Relaxed surfaces of La2MgRh4Ge3 (P-4m2)

Miller indices refer to the conventional cell with roughly a = 4.2 Å, c = 10.7 Å. A slab's termination, or an adsorbate's site, needn't be the most stable one. Unless it was free, the lattice is the bulk crystal's, which may come from another functional.

A (112) slab (12 Ge, 8 La, 4 Mg and 16 Rh atoms), relaxed in RPBE with the first 20 atoms held:
40
Lattice="6.0214 0 0 0 12.3878 0 0 0 24.8631" pbc="T T F"
Ge 4.516 3.705 10.451
Rh 4.516 10.082 10.553
Rh 0 1.804 11.116
Rh 3.011 1.804 11.116
La 1.505 4.872 11.1
Ge 0 7.998 11.116
Mg 3.011 7.998 11.116
La 1.505 11.123 11.132
Rh 4.516 5.913 11.679
Ge 4.516 12.29 11.781
Ge 1.505 2.242 13.082
Rh 1.505 8.618 13.184
Rh 0 0.34 13.747
Rh 3.011 0.34 13.747
La 4.516 3.409 13.731
Mg 0 6.534 13.747
Ge 3.011 6.534 13.747
La 4.516 9.659 13.763
Rh 1.505 4.45 14.31
Ge 1.505 10.826 14.412
Ge 1.542 5.294 7.85
Mg 0.039 9.628 8.294
Rh 1.932 11.552 8.405
La 4.468 0.599 8.535
Ge 3.086 9.366 8.508
Rh 0.058 3.473 8.601
Rh 2.945 3.456 8.626
La 4.576 6.34 8.565
Rh 1.453 7.481 9.019
Ge 1.479 1.52 9.106
Ge 4.49 0.624 15.757
Rh 4.464 7.05 15.844
Rh 5.956 11.075 16.237
La 1.457 1.545 16.328
La 1.565 8.191 16.298
Rh 3.068 11.058 16.262
Ge 0.075 5.166 16.355
Rh 4.943 2.979 16.458
Mg 3.049 4.903 16.569
Ge 4.553 9.237 17.013

A (112) slab with S added as an adsorbate (12 Ge, 8 La, 4 Mg, 16 Rh and 1 S atoms), relaxed in RPBE with the first 20 atoms held:
41
Lattice="6.0214 0 0 0 12.3878 0 0 0 24.8631" pbc="T T F"
Ge 1.542 5.294 6.6
Mg 0.039 9.628 7.044
Rh 1.932 11.552 7.155
La 4.468 0.599 7.285
La 4.576 6.34 7.315
Ge 3.086 9.366 7.258
Rh 0.058 3.473 7.351
Rh 2.945 3.456 7.376
Rh 1.453 7.481 7.769
Ge 1.479 1.52 7.856
Ge 4.516 3.705 9.201
Rh 4.516 10.082 9.303
Rh 0 1.804 9.866
Rh 3.011 1.804 9.866
La 1.505 4.872 9.85
Ge 0 7.998 9.866
Mg 3.011 7.998 9.866
La 1.505 11.123 9.882
Rh 4.516 5.913 10.429
Ge 4.516 12.29 10.531
Ge 1.47 2.246 11.893
Rh 1.52 8.442 11.972
Rh 0.058 0.273 12.429
Rh 3.018 0.343 12.473
La 4.411 3.339 12.518
La 4.552 9.6 12.48
Ge 2.924 6.32 12.556
Mg 5.981 6.407 12.552
Ge 1.564 10.72 13.045
Rh 1.401 4.278 13.385
Ge 4.625 0.525 14.396
Rh 4.334 6.92 14.614
Rh 6.019 10.937 14.897
Rh 3.126 10.99 14.906
La 1.55 8.133 15.073
Rh 5.163 2.862 15.241
Ge 5.991 5.18 15.207
La 1.652 1.36 15.405
Mg 2.999 4.774 15.608
Ge 4.552 9.157 15.715
S 3.486 2.811 16.948

A (112) slab with S added as an adsorbate (12 Ge, 8 La, 4 Mg, 16 Rh and 1 S atoms), relaxed in RPBE with the first 20 atoms held:
41
Lattice="6.0214 0 0 0 12.3878 0 0 0 24.8631" pbc="T T F"
Ge 1.542 5.294 6.6
Mg 0.039 9.628 7.044
Rh 1.932 11.552 7.155
La 4.468 0.599 7.285
La 4.576 6.34 7.315
Ge 3.086 9.366 7.258
Rh 0.058 3.473 7.351
Rh 2.945 3.456 7.376
Rh 1.453 7.481 7.769
Ge 1.479 1.52 7.856
Ge 4.516 3.705 9.201
Rh 4.516 10.082 9.303
Rh 0 1.804 9.866
Rh 3.011 1.804 9.866
La 1.505 4.872 9.85
Ge 0 7.998 9.866
Mg 3.011 7.998 9.866
La 1.505 11.123 9.882
Rh 4.516 5.913 10.429
Ge 4.516 12.29 10.531
Ge 1.469 2.234 11.868
Rh 1.699 8.417 12.103
Rh 0.007 0.302 12.458
Rh 2.997 0.335 12.463
La 4.413 3.34 12.489
Ge 2.869 6.205 12.502
Mg 6.01 6.471 12.54
La 4.57 9.67 12.479
Ge 1.529 10.736 13.093
Rh 1.349 4.289 13.376
Rh 4.239 7.18 14.38
Ge 4.512 0.649 14.464
Rh 5.963 11.08 14.921
Rh 3.038 11.126 14.957
La 1.476 1.473 15.122
Rh 5.011 3.027 15.072
Ge 5.841 5.33 15.189
La 1.471 8.173 15.329
Mg 3.006 4.926 15.547
Ge 4.481 9.316 15.716
S 1.243 5.876 17.021

A (112) slab (12 Ge, 8 La, 4 Mg and 16 Rh atoms), relaxed in RPBE with the first 20 atoms held:
40
Lattice="6.0214 0 0 0 12.3878 0 0 0 24.8631" pbc="T T F"
Ge 1.542 5.294 6.6
Mg 0.039 9.628 7.044
Rh 1.932 11.552 7.155
La 4.468 0.599 7.285
La 4.576 6.34 7.315
Ge 3.086 9.366 7.258
Rh 0.058 3.473 7.351
Rh 2.945 3.456 7.376
Rh 1.453 7.481 7.769
Ge 1.479 1.52 7.856
Ge 4.516 3.705 9.201
Rh 4.516 10.082 9.303
Rh 0 1.804 9.866
Rh 3.011 1.804 9.866
La 1.505 4.872 9.85
Ge 0 7.998 9.866
Mg 3.011 7.998 9.866
La 1.505 11.123 9.882
Rh 4.516 5.913 10.429
Ge 4.516 12.29 10.531
Ge 1.484 2.257 11.875
Rh 1.51 8.482 11.97
Rh 0.016 0.313 12.455
Rh 3.009 0.344 12.466
La 4.459 3.351 12.51
La 4.533 9.61 12.504
Ge 2.979 6.389 12.565
Mg 6.001 6.428 12.554
Ge 1.53 10.747 13.065
Rh 1.485 4.342 13.368
Ge 4.535 0.594 14.466
Rh 4.431 7.009 14.648
Rh 3.09 11.025 14.933
Rh 5.991 11.024 14.918
La 1.516 1.425 15.11
Rh 5.108 2.949 15.15
La 1.578 8.146 15.065
Ge 0.068 5.213 15.265
Mg 3.147 4.801 15.466
Ge 4.565 9.23 15.756
